Relaxed structures from a DFT study of the gas-phase silylation WH2Cp2 + SiH4 → WH2(SiH3)Cp + CpH

They can include metastable forms and fragments. Learned potentials proposed many of the starting structures.

A free molecule (5 C, 10 H, 1 Si and 1 W atoms, triplet), relaxed in ωB97X-D3(BJ):
17
pbc="F F F"
W 0.695 -0.277 0.528
C -0.516 0.218 -1.393
H -1.154 -0.526 -1.869
C 0.87 0.44 -1.663
H 1.474 -0.108 -2.386
C 1.322 1.511 -0.841
H 2.331 1.918 -0.812
C 0.227 1.918 -0.028
H 0.251 2.704 0.728
C -0.914 1.132 -0.38
H -1.909 1.211 0.055
H 1.024 -1.475 1.737
H 2.338 -0.195 1.102
Si -1.176 -1.841 1.189
H -2.469 -1.601 0.458
H -1.537 -1.749 2.638
H -0.857 -3.28 0.936

A free molecule (5 C, 10 H, 1 Si and 1 W atoms, singlet), relaxed in ωB97X-D3(BJ):
17
pbc="F F F"
W -0.686 0.691 -0.533
C 1.406 0.71 -1.296
H 1.803 1.564 -1.843
C 0.649 -0.387 -1.856
H 0.427 -0.549 -2.911
C 0.325 -1.265 -0.758
H -0.231 -2.201 -0.814
C 0.945 -0.744 0.425
H 0.925 -1.206 1.411
C 1.605 0.453 0.093
H 2.125 1.105 0.792
H -0.125 1.994 0.39
H -2.255 1.34 -1.063
Si -1.537 -0.236 1.619
H -0.73 0.039 2.848
H -1.775 -1.716 1.638
H -2.868 0.408 1.856

The products' complex (10 C, 16 H, 1 Si and 1 W atoms, singlet), relaxed in ωB97X-D3(BJ):
28
pbc="F F F"
W 0.123 -0.081 0.203
C 0.212 1.42 -1.488
H 0.227 2.509 -1.402
C -0.74 0.682 -2.419
H -0.567 0.87 -3.5
C -0.312 -0.703 -1.943
H -0.832 -1.623 -2.22
C 1.106 -0.673 -1.726
H 1.79 -1.522 -1.729
C 1.457 0.671 -1.431
H 2.455 1.058 -1.232
C 1.212 -0.722 2.169
H 1.994 -0.119 2.625
C -0.193 -0.61 2.433
H -0.663 0.08 3.13
C -0.858 -1.615 1.671
H -1.929 -1.803 1.659
C 0.12 -2.308 0.911
H -0.076 -3.113 0.204
C 1.403 -1.765 1.23
H 2.357 -2.093 0.822
H 0.98 1.234 0.853
H -1.563 0.014 0.007
Si -1.217 1.958 0.719
H -1.791 0.904 -2.187
H -1.984 1.785 1.997
H -2.263 2.339 -0.28
H -0.45 3.226 0.924

An intermediate (10 C, 16 H, 1 Si and 1 W atoms, singlet), relaxed in ωB97X-D3(BJ):
28
pbc="F F F"
W -0.116 -0.444 -0.043
C 0.013 1.677 -1.165
H 0.905 2.298 -1.148
C -0.258 0.624 -2.094
H 0.37 0.334 -2.933
C -1.538 0.073 -1.786
H -2.073 -0.676 -2.364
C -2.016 0.744 -0.621
H -2.974 0.569 -0.138
C -1.066 1.75 -0.262
H -1.155 2.438 0.574
C 1.811 -0.341 1.286
H 2.394 -1.243 1.103
C 2.225 0.985 0.969
H 3.045 1.235 0.292
C 1.425 1.901 1.682
H 1.466 2.988 1.596
C 0.457 1.165 2.382
H -0.348 1.578 2.994
C 0.678 -0.229 2.164
H 0.255 -1.032 2.767
H 0.216 -1.993 0.573
H 0.914 -1.244 -1.14
Si -0.675 -2.61 -1.113
H -1.458 -1.163 0.681
H 0.215 -3.777 -0.845
H -0.659 -2.509 -2.612
H -2.054 -3.098 -0.799
